Relaxed surfaces of VW3 (Pm-3n)

Miller indices refer to the conventional cell with roughly a = 5.0 Å. A slab's termination, or an adsorbate's site, needn't be the most stable one. Unless it was free, the lattice is the bulk crystal's, which may come from another functional.

A (100) slab (6 V and 18 W atoms), relaxed in r2SCAN with the first 8 atoms held:
24
Lattice="4.9798 0 0 0 4.9798 0 0 0 28.4344" pbc="T T F"
W 0 2.49 12.35
W 1.245 0 13.595
W 3.735 0 13.595
V 2.49 2.49 13.595
W 0 2.49 14.84
V 0 0 16.085
W 2.49 1.245 16.085
W 2.49 3.735 16.085
W 0 2.49 7.489
V 2.49 2.49 8.477
W 1.239 0 8.69
W 3.741 0 8.69
W 0 2.49 9.854
V 0 0 11.124
W 2.49 1.248 11.078
W 2.49 3.732 11.078
W 0 2.49 17.367
W 1.231 0 18.517
W 3.749 0 18.517
V 2.49 2.49 18.537
W 0 2.49 19.989
W 2.49 1.233 20.823
W 2.49 3.747 20.823
V 0 0 20.998

A (100) slab (12 V and 36 W atoms), relaxed in r2SCAN:
48
Lattice="7.0425 0 0 0 7.0425 0 0 0 29.6794" pbc="T T F"
W 1.761 1.761 7.549
V 3.461 0.06 8.563
V 0.06 3.461 8.563
W 6.188 0.913 8.797
W 4.376 2.608 8.797
W 2.608 4.376 8.797
W 0.913 6.188 8.797
W 5.282 5.282 9.593
W 1.761 1.761 9.929
V 0.001 0.001 11.146
W 4.394 0.874 11.135
W 6.17 2.647 11.135
V 3.52 3.52 11.146
W 0.874 4.394 11.135
W 2.647 6.17 11.135
W 5.282 5.282 12.237
W 1.761 1.761 12.43
W 6.156 0.875 13.599
W 4.408 2.646 13.599
V 7.037 3.527 13.604
W 2.646 4.408 13.599
W 0.875 6.156 13.599
V 3.527 7.037 13.604
W 5.282 5.282 14.761
W 1.761 1.761 14.919
V 0.005 0.005 16.075
W 4.397 0.886 16.08
W 6.167 2.635 16.08
V 3.516 3.516 16.075
W 0.886 4.397 16.08
W 2.635 6.167 16.08
W 5.282 5.282 17.249
W 1.761 1.761 17.442
W 6.168 0.872 18.544
W 4.396 2.649 18.544
V 7.041 3.522 18.534
W 2.649 4.396 18.544
W 0.872 6.168 18.544
V 3.522 7.041 18.534
W 5.282 5.282 19.751
W 1.761 1.761 20.087
W 4.434 0.855 20.882
W 6.129 2.666 20.882
W 0.855 4.434 20.882
W 2.666 6.129 20.882
V 3.582 3.582 21.117
V 6.982 6.982 21.117
W 5.282 5.282 22.131

A (110) slab (6 V and 18 W atoms), relaxed in r2SCAN with the first 8 atoms held:
24
Lattice="4.9798 0 0 0 7.0425 0 0 0 24.4234" pbc="T T F"
V 2.49 0 10.891
V 0 3.521 10.891
W 2.49 4.402 11.772
W 0 6.162 11.772
W 1.245 1.761 12.652
W 3.735 1.761 12.652
W 0 4.402 13.532
W 2.49 6.162 13.532
V 0 0.208 7.561
V 2.49 3.314 7.561
W 2.49 0.65 8.299
W 0 2.871 8.299
W 1.245 5.282 9.212
W 3.735 5.282 9.212
W 0 0.917 9.966
W 2.49 2.604 9.966
V 0 0.023 14.396
V 2.49 3.498 14.396
W 2.49 0.858 15.435
W 0 2.664 15.435
W 1.245 5.282 15.97
W 3.735 5.282 15.97
W 0 0.586 16.793
W 2.49 2.935 16.793

A (210) slab (20 V and 60 W atoms), relaxed in r2SCAN:
80
Lattice="4.9798 0 0 0 22.2703 0 0 0 25.8751" pbc="T T F"
V 0 0.108 7.611
W 0 4.681 8.132
W 0 15.865 8.14
V 2.49 14.554 8.434
W 2.49 0.408 8.537
V 2.49 3.352 8.453
W 2.49 5.927 8.467
W 2.49 17.164 8.521
W 2.49 11.456 8.6
W 1.241 8.857 8.658
W 3.738 8.857 8.658
W 1.23 20.106 8.721
W 3.749 20.106 8.721
W 0 2.348 9.074
W 0 13.571 9.064
V 0 6.669 9.544
V 0 17.839 9.591
W 0 11.177 9.961
W 0 0.09 10.207
W 2.49 12.827 10.613
W 2.49 1.663 10.721
W 2.49 7.145 10.684
V 2.49 9.995 10.693
W 1.251 15.607 10.743
W 3.729 15.607 10.743
W 2.49 18.355 10.736
W 1.25 4.43 10.755
W 3.73 4.43 10.755
V 2.49 21.171 10.824
W 0 8.927 11.247
W 0 20.081 11.359
V 0 13.339 11.757
V 0 2.235 11.868
W 0 6.688 12.377
W 0 17.825 12.409
V 2.49 5.568 12.938
W 2.49 8.349 12.902
W 1.245 11.124 12.867
W 3.734 11.124 12.867
W 2.49 13.916 12.888
V 2.49 16.703 12.938
W 1.245 0.011 13.008
W 3.734 0.011 13.008
W 2.49 2.786 12.974
W 2.49 19.49 12.987
W 0 4.448 13.498
W 0 15.58 13.466
V 0 8.9 14.007
V 0 20.067 14.119
W 0 13.324 14.516
W 0 2.208 14.628
W 1.25 6.705 15.12
W 3.73 6.705 15.12
V 2.49 12.234 15.051
W 2.49 15.051 15.14
W 1.251 17.799 15.133
W 3.729 17.799 15.133
V 2.49 1.14 15.182
W 2.49 3.99 15.191
W 2.49 9.472 15.154
W 2.49 20.579 15.262
W 0 11.045 15.668
W 0 22.228 15.914
V 0 4.466 16.332
V 0 15.567 16.284
W 0 8.787 16.801
W 0 19.834 16.812
W 1.241 2.278 17.217
W 3.738 2.278 17.217
W 1.23 13.3 17.155
W 3.749 13.3 17.155
W 2.49 10.727 17.338
W 2.49 21.949 17.276
W 2.49 5.208 17.408
V 2.49 7.783 17.422
W 2.49 16.242 17.354
V 2.49 18.852 17.442
W 0 6.454 17.743
W 0 17.541 17.735
V 0 11.028 18.264

A (211) slab (12 V and 36 W atoms), relaxed in r2SCAN:
48
Lattice="7.0425 0 0 0 8.6252 0 0 0 25.9214" pbc="T T F"
W 2.378 3.8 7.62
W 4.665 8.113 7.62
V 0.002 2.817 7.928
V 7.04 7.13 7.928
W 1.916 0.581 7.956
W 5.127 4.894 7.956
W 4.22 2.249 8.441
W 2.823 6.561 8.441
W 6.09 0.78 9.413
W 0.952 5.092 9.413
W 1.707 2.103 9.902
V 3.524 4.283 9.94
W 5.336 6.415 9.902
V 3.519 8.596 9.94
W 6.207 3.599 10.413
W 0.836 7.911 10.413
W 4.414 2.162 11.437
W 2.629 6.474 11.437
W 1.769 3.587 11.937
W 5.273 7.9 11.937
V 7.032 1.425 11.956
V 0.01 5.738 11.956
W 2.627 0.728 12.455
W 4.416 5.04 12.455
W 6.148 3.585 13.467
W 0.894 7.898 13.467
W 5.29 0.725 13.985
V 3.511 2.887 13.965
W 1.752 5.038 13.985
V 3.531 7.2 13.965
W 0.893 2.151 14.484
W 6.15 6.463 14.484
W 2.685 0.714 15.509
W 4.357 5.026 15.509
V 0.002 0.029 15.981
W 5.228 2.21 16.02
V 7.04 4.342 15.981
W 1.815 6.523 16.02
W 2.569 3.533 16.508
W 4.474 7.845 16.508
W 0.699 2.064 17.481
W 6.344 6.377 17.481
V 3.524 1.496 17.994
W 5.437 3.731 17.965
V 3.519 5.808 17.994
W 1.605 8.044 17.965
W 5.899 0.513 18.302
W 1.144 4.825 18.302

A (111) slab (16 V and 48 W atoms), relaxed in r2SCAN:
64
Lattice="7.0425 0 0 0 12.1979 0 0 0 26.2403" pbc="T T F"
V 0.046 12.167 7.651
W 4.099 0.507 8.257
W 1.789 2.313 8.267
W 4.517 3.255 8.287
W 0.609 6.529 8.318
W 5.539 8.419 8.313
W 1.136 9.459 8.262
V 7.009 4.073 8.811
V 3.56 10.184 8.811
W 1.761 0.1 9.52
W 6.115 1.456 9.502
W 2.684 4.561 9.501
W 5.227 6.145 9.509
W 2.589 7.566 9.518
W 6.285 10.667 9.525
V 3.518 2.064 10.302
V 0.004 8.109 10.297
W 0.825 2.559 10.987
W 5.302 4.104 10.983
W 0.885 5.53 10.988
W 4.358 8.646 10.957
W 1.806 10.197 10.97
W 4.423 11.657 10.97
V 3.512 6.104 11.649
V 0.011 12.195 11.677
W 2.644 0.518 12.407
W 5.284 2.03 12.407
W 2.64 3.564 12.405
W 6.158 6.602 12.409
W 1.754 8.133 12.406
W 6.168 9.647 12.406
V 7.038 4.06 13.136
V 3.526 10.171 13.105
W 5.28 0.003 13.833
W 0.877 1.515 13.833
W 4.395 4.584 13.834
W 1.767 6.098 13.834
W 4.406 7.629 13.831
W 0.881 10.667 13.836
V 3.51 2.036 14.563
V 0.009 8.127 14.591
W 6.141 2.574 15.27
W 1.715 4.034 15.27
W 6.206 5.585 15.283
W 2.636 8.701 15.252
W 5.261 10.127 15.258
W 2.697 11.672 15.253
V 3.517 6.122 15.943
V 0.003 12.167 15.938
W 4.449 0.577 16.739
W 1.76 1.933 16.72
W 4.279 3.564 16.715
W 0.933 6.665 16.722
W 5.337 8.086 16.731
W 0.837 9.67 16.74
V 7.004 4.047 17.43
V 3.555 10.158 17.429
W 5.025 5.812 17.928
W 2.912 7.702 17.922
W 6.465 1.526 17.983
W 2.385 4.772 17.979
W 6.047 10.976 17.954
W 1.732 11.918 17.973
V 3.475 2.064 18.589

A (310) slab (28 V and 84 W atoms), relaxed in r2SCAN:
112
Lattice="4.9798 0 0 0 31.4949 0 0 0 25.7632" pbc="T T F"
W 1.238 29.163 7.666
W 3.741 29.163 7.666
W 2.49 0.208 7.907
W 2.49 16.265 7.882
W 0 4.554 8.01
W 0 20.261 8.016
V 2.49 3.174 8.116
V 2.49 18.883 8.129
V 0 26.804 8.246
V 0 11.11 8.35
W 2.49 5.759 8.546
W 2.49 21.47 8.546
W 0 2.163 8.624
W 0 17.848 8.64
W 1.231 8.676 9.131
W 3.748 8.676 9.131
W 1.235 24.429 9.133
W 3.744 24.429 9.133
W 2.49 27.067 9.204
W 2.49 11.25 9.324
W 0 31.217 9.265
W 0 15.473 9.385
V 2.49 14.153 9.526
V 0 6.307 9.693
V 0 22.042 9.682
V 2.49 29.906 9.811
W 2.49 1.218 10.117
W 0 13.059 10.111
W 2.49 16.946 10.153
W 0 28.793 10.197
W 1.251 3.939 10.558
W 3.729 3.939 10.558
W 1.25 19.675 10.562
W 3.729 19.675 10.562
W 2.49 6.659 10.887
W 0 10.678 10.93
W 2.49 22.413 10.861
W 0 26.419 10.953
V 0 1.565 11.297
V 0 17.334 11.326
V 2.49 9.443 11.361
V 2.49 25.213 11.36
W 0 8.275 11.74
W 2.49 12.214 11.658
W 0 24.025 11.742
W 2.49 27.929 11.684
W 1.25 14.952 12.044
W 3.73 14.952 12.044
W 1.247 30.702 12.1
W 3.733 30.702 12.1
W 2.49 1.984 12.499
W 0 5.903 12.497
W 2.49 17.741 12.538
W 0 21.65 12.488
V 2.49 4.724 12.882
V 0 12.61 12.856
V 2.49 20.472 12.882
V 0 28.334 12.907
W 2.49 23.202 13.225
W 0 3.546 13.266
W 2.49 7.465 13.264
W 0 19.294 13.276
W 1.247 10.242 13.664
W 3.733 10.242 13.664
W 1.25 25.991 13.719
W 3.73 25.991 13.719
W 0 1.173 14.024
W 0 16.918 14.022
W 2.49 13.014 14.079
W 2.49 28.73 14.105
V 2.49 0.006 14.402
V 2.49 15.731 14.404
V 0 23.609 14.437
V 0 7.884 14.466
W 0 14.525 14.81
W 0 30.265 14.833
W 2.49 2.79 14.876
W 2.49 18.53 14.902
W 1.251 5.51 15.205
W 3.729 5.51 15.205
W 1.25 21.268 15.201
W 3.729 21.268 15.201
W 2.49 8.23 15.647
W 0 12.151 15.566
W 2.49 23.997 15.61
W 0 27.884 15.652
V 2.49 11.037 15.952
V 0 3.142 16.07
V 0 18.901 16.081
V 2.49 26.79 16.237
W 0 25.47 16.378
W 2.49 29.693 16.439
W 0 9.727 16.498
W 1.231 0.772 16.632
W 3.748 0.772 16.632
W 2.49 13.876 16.559
W 1.235 16.514 16.631
W 3.744 16.514 16.631
W 0 7.286 17.139
W 0 23.096 17.124
W 2.49 3.69 17.217
W 2.49 19.473 17.217
V 0 29.834 17.414
V 0 14.139 17.517
V 2.49 6.275 17.648
V 2.49 22.061 17.634
W 0 20.683 17.747
W 0 4.894 17.753
W 2.49 9.24 17.856
W 2.49 24.679 17.881
W 1.238 11.78 18.097
W 3.741 11.78 18.097

A (321) slab (16 V and 48 W atoms), relaxed in r2SCAN:
64
Lattice="8.6252 0 0 2.8751 10.7576 0 0 0 24.7218" pbc="T T F"
W 3.179 8.579 7.604
W 5.314 5.678 7.746
V 9.855 10.099 7.725
W 8.132 1.694 7.924
W 9.614 7.149 7.905
V 5.879 10.049 7.889
W 4.919 1.13 8.094
W 3.789 3.753 8.176
W 9.235 4.362 8.646
W 2.234 1.862 8.796
W 6.545 3.357 8.996
V 2.896 6.122 9.011
V 7.28 6.099 9.031
W 8.008 8.772 9.056
W 4.983 7.894 9.279
W 3.633 10.645 9.395
W 6.426 0.552 10.048
W 10.784 8.706 10.114
W 6.494 10.343 10.345
V 4.307 2.342 10.386
V 8.606 2.308 10.395
W 5.101 4.974 10.413
W 2.11 4.071 10.662
W 9.365 6.716 10.724
W 6.469 7.498 11.342
W 7.906 4.81 11.388
W 2.166 1.144 11.706
W 3.596 6.53 11.685
V 4.32 9.211 11.672
V 8.615 9.193 11.705
W 6.47 2.878 12.036
W 7.914 0.183 12.057
W 5.031 0.964 12.686
W 3.586 3.659 12.665
W 9.335 2.698 13.016
V 5.76 5.407 13.017
V 10.055 5.388 13.049
W 10.779 8.07 13.037
W 6.469 9.79 13.334
W 7.906 7.102 13.38
W 5.01 7.883 13.998
W 3.64 10.529 14.06
V 2.894 1.534 14.326
V 7.193 1.5 14.336
W 9.274 9.626 14.309
W 7.882 4.257 14.376
W 3.591 5.894 14.607
W 5.075 3.29 14.674
W 2.117 3.955 15.326
W 9.392 6.706 15.443
W 4.955 0.485 15.726
W 6.368 5.828 15.666
V 2.854 8.477 15.711
V 7.095 8.5 15.691
W 0.641 1.98 15.926
W 5.14 10.238 16.076
W 7.712 0.089 16.545
W 6.581 2.712 16.628
W 3.369 2.148 16.798
V 8.496 4.551 16.833
W 4.762 7.451 16.816
V 4.52 4.501 16.997
W 9.062 8.921 16.976
W 2.571 6.02 17.117

A (221) slab (28 V and 84 W atoms), relaxed in r2SCAN:
112
Lattice="11.1351 0 0 -4.4541 13.3622 0 0 0 26.3595" pbc="T T F"
V 1.041 0.197 7.529
W 5.631 12.375 7.532
W 3.157 2.486 7.681
W 7.6 0.498 8.03
W 5.225 7.386 8.161
W 5.126 4.181 8.333
V 2.253 4.64 8.251
W -2.811 10.904 8.286
W 3.14 11.055 8.307
W -0.416 4.112 8.388
V -0.106 11.184 8.36
W 9.857 1.428 8.724
W 7.571 8.155 8.742
W 3.253 0.316 9.03
V 5.562 1.854 9.012
W 7.84 3.664 9.005
W 5.615 10.283 8.996
V 3.232 8.555 9.063
W 0.909 7.029 9.169
W 1.019 2.208 9.488
W -1.273 8.857 9.543
W -1.592 5.93 9.791
V 6.746 5.898 9.82
W 1.676 12.521 9.823
W 3.976 5.884 9.889
W -3.816 12.575 9.865
V 4.474 12.613 9.92
W 1.036 9.633 10.258
W 3.296 2.977 10.366
W -1.113 11.724 10.646
W 7.739 1.751 10.671
V -1.114 3.386 10.699
W 1.146 5.037 10.692
W 5.526 8.382 10.736
V 7.788 9.971 10.724
W 5.564 3.692 11.139
W 3.315 10.353 11.136
W 5.001 0.727 11.49
W 10.573 0.729 11.515
V 2.224 0.765 11.523
V -0.004 7.42 11.542
W 2.789 7.421 11.527
W 8.357 7.359 11.527
W 5.569 11.124 11.94
W 7.791 4.466 11.956
V 1.112 11.508 12.318
W 3.32 13.199 12.319
W 1.109 3.174 12.369
V 3.364 4.841 12.37
W 5.584 6.479 12.37
W -1.119 9.859 12.355
W -1.119 5.209 12.775
W -3.341 11.882 12.761
W 3.92 2.218 13.197
V 6.681 2.227 13.18
W 9.442 2.236 13.162
W 1.66 8.922 13.182
V 4.454 8.908 13.18
W 7.248 8.894 13.178
W 1.114 5.934 13.599
W -1.108 12.607 13.584
W 1.118 1.28 13.991
W 5.588 4.617 14.04
V 7.796 6.309 14.042
W -1.108 7.957 14.004
W 3.324 11.337 13.989
V 5.545 12.975 13.989
W 3.339 6.692 14.419
W 1.117 13.35 14.404
V 0.003 3.689 14.836
W 2.789 3.725 14.845
V -2.223 10.396 14.818
W 6.119 10.396 14.833
W 0.551 10.457 14.832
W 8.361 3.727 14.87
W 7.798 0.762 15.221
W 5.593 7.463 15.223
V 1.12 7.845 15.636
W 3.382 9.434 15.624
V 3.341 1.068 15.661
W 5.623 2.704 15.688
W -1.114 6.092 15.713
W -3.373 12.779 15.668
W 10.066 1.477 15.994
W 7.872 8.183 16.102
V 4.434 5.204 16.44
W 1.589 5.241 16.494
W 7.232 5.296 16.536
V 2.162 11.918 16.54
W 4.933 11.932 16.47
W -0.635 11.886 16.569
W -0.954 8.96 16.817
W 1.208 2.246 16.871
W -3.136 10.788 17.191
V 7.8 2.6 17.348
W -1.026 4.138 17.329
V 5.676 9.261 17.296
W 5.522 0.79 17.355
W 3.293 7.533 17.363
W 3.505 3.026 17.636
W 1.337 9.661 17.617
W 2.643 0.342 17.972
W 8.236 0.273 18.026
V -2.121 6.632 17.999
W 5.768 6.761 18.052
W 0.584 6.912 18.073
V 6.655 13.176 18.108
W 3.684 10.43 18.198
W 5.762 3.956 18.33
W 10.205 1.968 18.678
V 1.186 4.258 18.83
W 3.277 5.442 18.827
